Relaxed structures from a DFT study of SiHI2 adsorbed on Si-terminated CoSi2(111) precovered with 16.1 Si per nm²

They can include metastable forms and reference structures, such as a clean host or a free molecule. Learned potentials proposed many of the starting structures, and made any amorphous part.

A slab (Co36HI2Si91), relaxed in rev-vdW-DF2 with the first 54 atoms held:
130
Lattice="11.3475 0 0 -5.6737 9.8272 0 0 0 30" pbc="T T F"
Si 0 2.184 6
Si 3.783 2.184 6
Si 7.565 2.184 6
Si -1.891 5.46 6
Si 1.891 5.46 6
Si 5.674 5.46 6
Si -3.782 8.735 6
Si 0 8.735 6
Si 3.783 8.735 6
Co 1.891 1.092 6.772
Co 5.674 1.092 6.772
Co 9.456 1.092 6.772
Co 0 4.368 6.772
Co 3.783 4.368 6.772
Co 7.565 4.368 6.772
Co -1.891 7.643 6.772
Co 1.891 7.643 6.772
Co 5.674 7.643 6.772
Si 0 0 7.544
Si 3.783 0 7.544
Si 7.565 0 7.544
Si -1.891 3.276 7.544
Si 1.891 3.276 7.544
Si 5.674 3.276 7.544
Si -3.783 6.552 7.544
Si 0 6.552 7.544
Si 3.783 6.552 7.544
Si 1.891 1.092 9.088
Si 5.674 1.092 9.088
Si 9.456 1.092 9.088
Si 0 4.368 9.088
Si 3.783 4.368 9.088
Si 7.565 4.368 9.088
Si -1.891 7.643 9.088
Si 1.891 7.643 9.088
Si 5.674 7.643 9.088
Co 0 0 9.861
Co 3.783 0 9.861
Co 7.565 0 9.861
Co -1.891 3.276 9.861
Co 1.891 3.276 9.861
Co 5.674 3.276 9.861
Co -3.783 6.552 9.861
Co 0 6.552 9.861
Co 3.783 6.552 9.861
Si 0 2.184 10.633
Si 3.783 2.184 10.633
Si 7.565 2.184 10.633
Si -1.891 5.46 10.633
Si 1.891 5.46 10.633
Si 5.674 5.46 10.633
Si -3.782 8.735 10.633
Si 0 8.735 10.633
Si 3.783 8.735 10.633
Si -1.862 3.257 12.183
Si 1.923 3.259 12.181
Si 5.704 3.258 12.18
Si -3.753 6.533 12.182
Si 0.034 6.534 12.187
Si 3.814 6.534 12.182
Si -5.645 9.808 12.186
Si -1.86 9.81 12.181
Si 1.922 9.809 12.183
Co 0.025 2.171 12.948
Co 3.811 2.169 12.948
Co 7.591 2.168 12.946
Co -1.864 5.444 12.943
Co 5.701 5.444 12.947
Co -3.756 8.717 12.947
Co 0.028 8.719 12.95
Co 1.919 5.446 12.951
Co 3.805 8.718 12.956
Si 1.912 1.08 13.7
Si 5.696 1.085 13.707
Si 9.476 1.08 13.712
Si 0.021 4.353 13.711
Si 3.809 4.353 13.707
Si 7.582 4.352 13.706
Si -1.874 7.633 13.71
Si 1.914 7.633 13.722
Si 5.694 7.63 13.711
Si 0.02 2.172 15.247
Si 3.805 2.171 15.249
Si 7.587 2.172 15.247
Si -1.892 5.432 15.229
Si 1.938 5.434 15.24
Si 5.697 5.447 15.247
Si -3.761 8.72 15.246
Si 0.025 8.751 15.238
Si 3.801 8.721 15.258
Co 1.906 1.077 16.034
Co 5.697 1.084 16.059
Co 9.476 1.083 16.054
Co 0.019 4.36 16.07
Co 3.809 4.356 16.058
Co 7.585 4.356 16.057
Co -1.869 7.627 16.066
Co 1.905 7.628 16.092
Co 5.696 7.63 16.054
Si 0.012 6.539 16.554
Si -1.878 3.264 16.783
Si 1.915 3.259 16.768
Si 5.695 3.266 16.782
Si -3.768 6.537 16.781
Si 3.808 6.538 16.789
Si -5.657 9.816 16.771
Si -1.876 9.824 16.765
Si 1.911 9.826 16.788
Si 1.903 1.075 18.356
Si 5.702 1.089 18.383
Si 9.488 1.085 18.379
Si 0.022 4.335 18.393
Si 3.815 4.356 18.383
Si 7.586 4.355 18.38
Si -1.884 7.64 18.388
Si 1.942 7.648 18.421
Si 5.705 7.639 18.379
Si 0.028 6.541 19.328
Si 3.795 0.009 19.381
Si 7.6 0.015 19.423
Si 1.927 3.244 19.387
Si -1.878 3.258 19.429
Si 5.703 3.267 19.433
Si -3.771 6.535 19.426
Si 3.836 6.538 19.423
Si -5.647 9.819 19.424
Si -0.165 6.436 21.672
H -1.397 5.721 22.115
I 1.753 5.212 22.638
I -0.284 8.717 22.621

A slab (Co36HI2Si91), relaxed in rev-vdW-DF2 with the first 54 atoms held:
130
Lattice="11.3475 0 0 -5.6737 9.8272 0 0 0 30" pbc="T T F"
Si 0 2.184 6
Si 3.783 2.184 6
Si 7.565 2.184 6
Si -1.891 5.46 6
Si 1.891 5.46 6
Si 5.674 5.46 6
Si -3.782 8.735 6
Si 0 8.735 6
Si 3.783 8.735 6
Co 1.891 1.092 6.772
Co 5.674 1.092 6.772
Co 9.456 1.092 6.772
Co 0 4.368 6.772
Co 3.783 4.368 6.772
Co 7.565 4.368 6.772
Co -1.891 7.643 6.772
Co 1.891 7.643 6.772
Co 5.674 7.643 6.772
Si 0 0 7.544
Si 3.783 0 7.544
Si 7.565 0 7.544
Si -1.891 3.276 7.544
Si 1.891 3.276 7.544
Si 5.674 3.276 7.544
Si -3.783 6.552 7.544
Si 0 6.552 7.544
Si 3.783 6.552 7.544
Si 1.891 1.092 9.088
Si 5.674 1.092 9.088
Si 9.456 1.092 9.088
Si 0 4.368 9.088
Si 3.783 4.368 9.088
Si 7.565 4.368 9.088
Si -1.891 7.643 9.088
Si 1.891 7.643 9.088
Si 5.674 7.643 9.088
Co 0 0 9.861
Co 3.783 0 9.861
Co 7.565 0 9.861
Co -1.891 3.276 9.861
Co 1.891 3.276 9.861
Co 5.674 3.276 9.861
Co -3.783 6.552 9.861
Co 0 6.552 9.861
Co 3.783 6.552 9.861
Si 0 2.184 10.633
Si 3.783 2.184 10.633
Si 7.565 2.184 10.633
Si -1.891 5.46 10.633
Si 1.891 5.46 10.633
Si 5.674 5.46 10.633
Si -3.782 8.735 10.633
Si 0 8.735 10.633
Si 3.783 8.735 10.633
Si -1.859 3.255 12.187
Si 1.922 3.256 12.181
Si 5.704 3.257 12.181
Si -3.752 6.535 12.182
Si 0.031 6.535 12.183
Si 3.813 6.536 12.186
Si -5.643 9.809 12.182
Si -1.861 9.81 12.18
Si 1.922 9.81 12.183
Co 3.809 2.167 12.948
Co 7.593 2.168 12.95
Co -1.864 5.444 12.943
Co 1.914 5.445 12.947
Co 5.703 5.446 12.947
Co -3.755 8.72 12.947
Co 0.026 8.72 12.946
Co 0.026 2.167 12.951
Co 3.809 8.724 12.956
Si 1.917 1.076 13.707
Si 5.691 1.077 13.707
Si 9.477 1.077 13.722
Si 0.024 4.357 13.711
Si 3.803 4.356 13.7
Si 7.582 4.358 13.71
Si -1.87 7.637 13.707
Si 1.912 7.632 13.712
Si 5.696 7.633 13.711
Si 0.045 2.155 15.24
Si 3.804 2.171 15.249
Si 7.564 2.154 15.238
Si 1.911 5.448 15.247
Si 5.697 5.449 15.246
Si -1.868 5.475 15.229
Si -3.76 8.722 15.247
Si 0.021 8.722 15.247
Si 3.804 8.726 15.258
Co 3.802 4.362 16.034
Co 1.915 1.075 16.058
Co 5.692 1.075 16.059
Co 9.476 1.088 16.091
Co 0.016 4.356 16.07
Co 7.59 4.357 16.065
Co -1.871 7.632 16.057
Co 1.908 7.63 16.054
Co 5.697 7.63 16.054
Si -1.874 3.271 16.552
Si 1.917 3.264 16.768
Si 5.684 3.264 16.765
Si -3.763 6.546 16.782
Si 0.017 6.546 16.784
Si 3.8 6.543 16.77
Si -5.649 9.812 16.788
Si -1.873 9.814 16.783
Si 1.903 9.811 16.788
Si 9.477 1.046 18.421
Si 1.918 1.07 18.383
Si 5.691 1.069 18.383
Si 0.04 4.367 18.392
Si 3.803 4.367 18.356
Si 7.572 4.364 18.388
Si -1.87 7.632 18.381
Si 1.914 7.621 18.379
Si 5.693 7.62 18.379
Si -1.868 3.258 19.326
Si 1.937 3.262 19.387
Si 5.672 3.261 19.381
Si 3.803 6.533 19.424
Si -3.763 6.55 19.428
Si 0.023 6.551 19.429
Si -5.635 9.789 19.422
Si -1.87 9.807 19.433
Si 1.896 9.79 19.423
Si -1.87 3.471 21.67
H -1.862 4.894 22.116
I 0.148 2.412 22.629
I 7.441 2.438 22.62

A slab (Co36HI2Si91), relaxed in rev-vdW-DF2 with the first 54 atoms held:
130
Lattice="11.3475 0 0 -5.6737 9.8272 0 0 0 30" pbc="T T F"
Si 0 2.184 6
Si 3.783 2.184 6
Si 7.565 2.184 6
Si -1.891 5.46 6
Si 1.891 5.46 6
Si 5.674 5.46 6
Si -3.782 8.735 6
Si 0 8.735 6
Si 3.783 8.735 6
Co 1.891 1.092 6.772
Co 5.674 1.092 6.772
Co 9.456 1.092 6.772
Co 0 4.368 6.772
Co 3.783 4.368 6.772
Co 7.565 4.368 6.772
Co -1.891 7.643 6.772
Co 1.891 7.643 6.772
Co 5.674 7.643 6.772
Si 0 0 7.544
Si 3.783 0 7.544
Si 7.565 0 7.544
Si -1.891 3.276 7.544
Si 1.891 3.276 7.544
Si 5.674 3.276 7.544
Si -3.783 6.552 7.544
Si 0 6.552 7.544
Si 3.783 6.552 7.544
Si 1.891 1.092 9.088
Si 5.674 1.092 9.088
Si 9.456 1.092 9.088
Si 0 4.368 9.088
Si 3.783 4.368 9.088
Si 7.565 4.368 9.088
Si -1.891 7.643 9.088
Si 1.891 7.643 9.088
Si 5.674 7.643 9.088
Co 0 0 9.861
Co 3.783 0 9.861
Co 7.565 0 9.861
Co -1.891 3.276 9.861
Co 1.891 3.276 9.861
Co 5.674 3.276 9.861
Co -3.783 6.552 9.861
Co 0 6.552 9.861
Co 3.783 6.552 9.861
Si 0 2.184 10.633
Si 3.783 2.184 10.633
Si 7.565 2.184 10.633
Si -1.891 5.46 10.633
Si 1.891 5.46 10.633
Si 5.674 5.46 10.633
Si -3.782 8.735 10.633
Si 0 8.735 10.633
Si 3.783 8.735 10.633
Si -1.86 3.258 12.184
Si 1.923 3.258 12.182
Si 5.706 3.257 12.186
Si -3.751 6.533 12.183
Si 0.032 6.535 12.186
Si 3.811 6.534 12.181
Si -5.644 9.81 12.181
Si -1.86 9.81 12.182
Si 1.921 9.807 12.181
Co 0.028 2.169 12.945
Co 3.811 2.169 12.947
Co 7.591 2.167 12.946
Co -1.865 5.444 12.95
Co 5.699 5.443 12.945
Co -3.755 8.72 12.945
Co 3.809 8.719 12.948
Co 1.918 5.442 12.953
Co 0.025 8.723 12.954
Si 1.909 1.077 13.704
Si 5.695 1.077 13.718
Si 9.483 1.077 13.703
Si 0.021 4.355 13.714
Si 3.8 4.358 13.716
Si 7.589 4.357 13.708
Si -1.871 7.631 13.715
Si 1.912 7.631 13.708
Si 5.695 7.636 13.703
Si 0.024 2.172 15.245
Si 3.783 2.157 15.235
Si 7.61 2.156 15.234
Si -1.867 5.448 15.25
Si 5.696 5.474 15.232
Si -3.759 8.724 15.245
Si 3.804 8.722 15.248
Si 1.912 5.444 15.255
Si 0.019 8.724 15.255
Co 9.483 1.081 16.05
Co 1.907 7.63 16.047
Co 1.911 1.08 16.051
Co 5.694 1.088 16.083
Co 0.019 4.354 16.061
Co 3.808 4.351 16.078
Co 7.584 4.355 16.061
Co -1.874 7.631 16.06
Co 5.699 7.635 16.05
Si 5.696 3.269 16.558
Si -1.872 3.262 16.78
Si 1.904 3.26 16.785
Si -3.766 6.543 16.78
Si 0.015 6.54 16.78
Si 3.802 6.549 16.773
Si -5.654 9.817 16.773
Si -1.88 9.814 16.786
Si 1.918 9.814 16.776
Si 1.906 1.076 18.374
Si 5.691 1.051 18.407
Si 9.485 1.077 18.372
Si 0.016 4.356 18.388
Si 3.782 4.362 18.403
Si 7.601 4.363 18.378
Si -1.873 7.624 18.387
Si 1.9 7.625 18.372
Si 5.699 7.638 18.372
Si 5.693 3.259 19.328
Si -1.866 3.255 19.424
Si 1.892 3.251 19.424
Si -3.767 6.544 19.424
Si 0.017 6.537 19.429
Si 3.799 6.56 19.389
Si -5.652 9.814 19.424
Si -1.892 9.802 19.422
Si 1.929 9.798 19.397
Si 5.924 3.389 21.676
H 7.194 4.079 22.05
I 5.995 1.139 22.694
I 4.077 4.681 22.687

A slab (Co36HI2Si91), relaxed in rev-vdW-DF2 with the first 54 atoms held:
130
Lattice="11.3475 0 0 -5.6737 9.8272 0 0 0 30" pbc="T T F"
Si 0 2.184 6
Si 3.783 2.184 6
Si 7.565 2.184 6
Si -1.891 5.46 6
Si 1.891 5.46 6
Si 5.674 5.46 6
Si -3.782 8.735 6
Si 0 8.735 6
Si 3.783 8.735 6
Co 1.891 1.092 6.772
Co 5.674 1.092 6.772
Co 9.456 1.092 6.772
Co 0 4.368 6.772
Co 3.783 4.368 6.772
Co 7.565 4.368 6.772
Co -1.891 7.643 6.772
Co 1.891 7.643 6.772
Co 5.674 7.643 6.772
Si 0 0 7.544
Si 3.783 0 7.544
Si 7.565 0 7.544
Si -1.891 3.276 7.544
Si 1.891 3.276 7.544
Si 5.674 3.276 7.544
Si -3.783 6.552 7.544
Si 0 6.552 7.544
Si 3.783 6.552 7.544
Si 1.891 1.092 9.088
Si 5.674 1.092 9.088
Si 9.456 1.092 9.088
Si 0 4.368 9.088
Si 3.783 4.368 9.088
Si 7.565 4.368 9.088
Si -1.891 7.643 9.088
Si 1.891 7.643 9.088
Si 5.674 7.643 9.088
Co 0 0 9.861
Co 3.783 0 9.861
Co 7.565 0 9.861
Co -1.891 3.276 9.861
Co 1.891 3.276 9.861
Co 5.674 3.276 9.861
Co -3.783 6.552 9.861
Co 0 6.552 9.861
Co 3.783 6.552 9.861
Si 0 2.184 10.633
Si 3.783 2.184 10.633
Si 7.565 2.184 10.633
Si -1.891 5.46 10.633
Si 1.891 5.46 10.633
Si 5.674 5.46 10.633
Si -3.782 8.735 10.633
Si 0 8.735 10.633
Si 3.783 8.735 10.633
Si -1.86 3.258 12.183
Si 1.924 3.257 12.186
Si 5.705 3.258 12.182
Si -3.754 6.535 12.186
Si 0.031 6.533 12.183
Si 3.815 6.534 12.181
Si -5.642 9.808 12.181
Si -1.86 9.809 12.183
Si 1.922 9.81 12.181
Co 0.029 2.168 12.945
Co 3.809 2.169 12.948
Co 7.592 2.169 12.945
Co -1.865 5.445 12.949
Co 1.92 5.443 12.945
Co 0.026 8.719 12.945
Co 3.81 8.72 12.947
Co 5.698 5.442 12.954
Co -3.755 8.723 12.954
Si 1.913 1.077 13.718
Si 5.699 1.077 13.704
Si 9.474 1.077 13.703
Si 0.017 4.358 13.706
Si 3.807 4.357 13.718
Si 7.586 4.355 13.714
Si -1.87 7.632 13.714
Si 1.913 7.636 13.703
Si 5.696 7.631 13.709
Si 0 2.155 15.232
Si 3.827 2.158 15.237
Si 7.586 2.172 15.245
Si -1.872 5.449 15.249
Si 1.916 5.474 15.232
Si 0.021 8.723 15.245
Si 3.806 8.722 15.248
Si 5.696 5.444 15.256
Si -3.758 8.724 15.256
Co 5.698 7.629 16.047
Co 1.913 1.088 16.083
Co 5.696 1.079 16.05
Co 9.473 1.082 16.05
Co 0.022 4.355 16.056
Co 3.797 4.351 16.083
Co 7.587 4.354 16.06
Co -1.868 7.631 16.06
Co 1.909 7.634 16.05
Si 1.903 3.269 16.559
Si -1.874 3.263 16.778
Si 5.698 3.26 16.787
Si -3.762 6.54 16.78
Si 0.02 6.543 16.778
Si 3.8 6.549 16.775
Si -5.663 9.813 16.775
Si -1.865 9.815 16.787
Si 1.91 9.817 16.773
Si 1.918 1.052 18.407
Si 5.702 1.076 18.373
Si 9.471 1.079 18.372
Si 0.011 4.362 18.374
Si 3.831 4.366 18.407
Si 7.594 4.356 18.387
Si -1.867 7.625 18.387
Si 1.911 7.638 18.372
Si 5.707 7.625 18.373
Si 1.92 3.261 19.328
Si -1.871 3.255 19.423
Si 5.718 3.252 19.425
Si -3.758 6.538 19.429
Si 0.028 6.545 19.423
Si 3.809 6.561 19.395
Si -1.848 9.802 19.425
Si 1.914 9.815 19.423
Si 5.679 9.801 19.395
Si 1.683 3.4 21.675
H 0.432 4.127 22.042
I 1.535 1.154 22.694
I 3.565 4.632 22.694
